Relaxed surfaces of CsSiFeO4 (Pna21)

Miller indices refer to the conventional cell with roughly a = 9.1 Å, b = 9.6 Å, c = 5.5 Å. A slab's termination, or an adsorbate's site, needn't be the most stable one. Unless it was free, the lattice is the bulk crystal's, which may come from another functional.

A (100) slab (16 Cs, 16 Fe, 64 O and 16 Si atoms), relaxed in r2SCAN+U:
112
Lattice="9.5795 0 0 0 11.0783 0 0 0 34.7535" pbc="T T F"
Cs 7.609 5.361 8.518
Cs 7.609 10.9 8.518
O 4.791 1.087 8.934
O 4.79 6.626 8.934
Fe 5.449 2.454 10.117
O 7.316 2.454 10.074
Fe 5.449 7.993 10.117
O 7.316 7.993 10.074
Si 4.235 0.152 10.181
Si 4.235 5.691 10.181
O 5.049 4.276 10.26
O 2.664 5.381 10.264
O 5.049 9.815 10.26
O 2.664 10.92 10.264
O 0.103 1.41 10.394
O 0.103 6.949 10.394
O 9.371 4.055 10.492
O 9.371 9.594 10.493
Si 8.731 2.619 10.885
Si 8.731 8.158 10.885
Fe 0.961 5.427 11.001
Fe 0.961 10.966 11.001
O 4.731 1.195 11.386
O 4.731 6.734 11.386
O 8.462 2.536 12.489
O 8.462 8.075 12.489
Cs 2.746 2.713 12.882
O 1.106 5.414 12.862
Cs 6.838 5.353 12.874
Cs 2.746 8.252 12.882
Cs 6.838 10.892 12.874
O 1.106 10.953 12.862
Fe 8.723 2.616 14.327
Fe 8.723 8.155 14.327
Si 0.84 5.405 14.46
Si 0.84 10.944 14.46
O 9.251 4.334 14.863
O 9.251 9.873 14.863
O 0.39 1.356 14.958
O 5.139 4.048 15.023
O 0.39 6.895 14.958
O 5.139 9.587 15.023
O 4.507 1.482 15.057
O 7.071 2.196 15.078
O 4.507 7.022 15.057
O 7.071 7.735 15.078
O 2.206 4.956 15.217
O 2.207 10.496 15.217
Si 5.581 2.586 15.594
Si 5.581 8.125 15.594
Fe 3.966 5.356 15.699
Fe 3.966 10.895 15.699
O 5.597 2.6 17.211
O 5.597 8.139 17.211
Cs 7.612 5.398 17.334
Cs 7.612 10.937 17.334
Cs 1.972 2.629 17.412
Cs 1.972 8.168 17.412
O 3.985 5.366 17.539
O 3.985 10.905 17.539
Fe 5.619 2.587 19.052
Fe 5.619 8.126 19.052
Si 4.005 5.354 19.156
Si 4.005 10.893 19.156
O 7.377 2.187 19.537
O 7.377 7.726 19.537
O 4.443 1.28 19.722
O 5.08 4.254 19.696
O 2.516 4.959 19.675
O 4.443 6.819 19.722
O 5.08 9.793 19.696
O 2.516 10.498 19.675
O 9.199 4.121 19.775
O 9.199 9.66 19.775
O 0.334 1.56 19.888
O 0.334 7.099 19.888
Si 8.748 2.636 20.286
Si 8.748 8.175 20.286
Fe 0.862 5.38 20.418
Fe 0.862 10.919 20.418
Cs 2.745 2.577 21.873
O 8.489 2.657 21.885
Cs 6.843 5.486 21.866
Cs 2.745 8.116 21.873
O 8.489 8.196 21.885
Cs 6.843 11.025 21.866
O 1.113 5.295 22.257
O 1.113 10.834 22.257
O 4.858 3.959 23.357
O 4.858 9.499 23.357
Fe 8.628 2.658 23.747
Fe 8.628 8.197 23.747
Si 0.853 5.383 23.862
Si 0.853 10.922 23.862
O 0.224 1.287 24.248
O 0.224 6.826 24.248
O 9.477 4.183 24.365
O 9.477 9.722 24.365
O 4.534 1.503 24.483
O 6.923 2.601 24.477
O 4.534 7.042 24.483
O 6.923 8.14 24.477
Si 5.353 2.915 24.561
Fe 4.138 5.218 24.625
Si 5.353 8.455 24.561
Fe 4.139 10.757 24.625
O 2.272 5.209 24.666
O 2.272 10.748 24.666
O 4.8 3.852 25.809
O 4.801 9.392 25.809
Cs 1.981 2.587 26.225
Cs 1.981 8.126 26.225

A (100) slab (16 Cs, 16 Fe, 64 O and 16 Si atoms), relaxed in r2SCAN+U with the first 64 atoms held:
112
Lattice="9.5795 0 0 0 11.0783 0 0 0 34.5771" pbc="T T F"
O 8.749 2.665 12.63
O 8.749 8.204 12.63
Cs 2.794 2.737 12.806
Cs 6.785 5.507 12.776
Cs 2.794 8.277 12.806
Cs 6.785 11.046 12.776
O 0.83 5.434 12.952
O 0.83 10.974 12.952
Fe 8.791 2.663 14.474
Fe 8.791 8.202 14.474
Si 0.816 5.431 14.571
Si 0.816 10.97 14.571
O 4.521 1.571 15.044
O 5.202 4.138 15.036
O 4.521 7.11 15.044
O 5.202 9.678 15.036
O 0.413 1.369 15.131
O 7.078 2.23 15.064
O 9.311 4.341 15.124
O 2.288 5 15.104
O 0.413 6.908 15.131
O 7.078 7.77 15.064
O 9.311 9.88 15.124
O 2.288 10.539 15.104
Si 5.606 2.661 15.597
Si 5.606 8.2 15.597
Fe 4.001 5.433 15.694
Fe 4.001 10.972 15.694
O 5.62 2.665 17.215
O 5.62 8.204 17.215
Cs 1.995 2.737 17.392
Cs 7.584 5.507 17.362
Cs 1.995 8.277 17.392
Cs 7.584 11.046 17.362
O 3.96 5.434 17.538
O 3.96 10.974 17.538
Fe 5.579 2.663 19.059
Fe 5.579 8.202 19.059
Si 3.974 5.431 19.157
Si 3.974 10.97 19.157
O 0.268 1.571 19.63
O 7.291 2.23 19.65
O 9.167 4.138 19.622
O 0.268 7.11 19.63
O 7.291 7.77 19.65
O 9.167 9.678 19.622
O 4.377 1.369 19.717
O 5.058 4.341 19.71
O 2.501 5 19.689
O 4.377 6.908 19.717
O 5.058 9.88 19.71
O 2.501 10.539 19.689
Si 8.763 2.661 20.182
Si 8.763 8.2 20.182
Fe 0.789 5.433 20.28
Fe 0.789 10.972 20.28
O 8.749 2.665 21.801
O 8.749 8.204 21.801
Cs 6.785 5.507 21.947
Cs 6.785 11.046 21.947
Cs 2.794 2.737 21.978
Cs 2.794 8.277 21.978
O 0.83 5.434 22.124
O 0.83 10.974 22.124
Cs 2.47 2.637 8.399
O 4.097 5.397 8.353
Cs 2.47 8.176 8.399
O 4.097 10.936 8.353
Cs 7.161 5.323 8.537
Cs 7.161 10.862 8.537
Si 3.984 5.4 9.941
Si 3.984 10.939 9.941
O 7.428 2.186 10.34
O 7.428 7.725 10.341
O 0.419 1.629 10.49
Fe 5.61 2.619 10.504
O 9.17 4.173 10.462
O 2.506 4.898 10.463
O 0.42 7.168 10.49
Fe 5.61 8.158 10.504
O 9.17 9.713 10.462
O 2.506 10.437 10.463
O 4.255 1.35 10.589
O 5.11 4.405 10.626
O 4.255 6.89 10.589
O 5.11 9.945 10.626
Si 8.843 2.666 11.008
Si 8.843 8.205 11.008
Fe 0.848 5.438 11.109
Fe 0.848 10.977 11.109
O 4.882 3.884 23.444
O 4.882 9.423 23.444
Fe 8.802 2.753 23.688
Si 0.848 5.509 23.748
Fe 8.802 8.292 23.688
Si 0.848 11.048 23.748
O 0.444 1.461 24.207
O 0.445 7.001 24.207
O 7.034 2.558 24.302
O 9.371 4.409 24.273
O 2.368 5.14 24.254
O 7.034 8.097 24.302
O 9.371 9.948 24.273
O 2.368 10.68 24.254
O 4.717 1.354 24.528
O 4.717 6.893 24.528
Si 5.482 2.787 24.571
Si 5.482 8.326 24.571
Fe 4.132 5.119 24.682
Fe 4.132 10.658 24.682
O 4.969 3.829 25.768
O 4.97 9.369 25.768
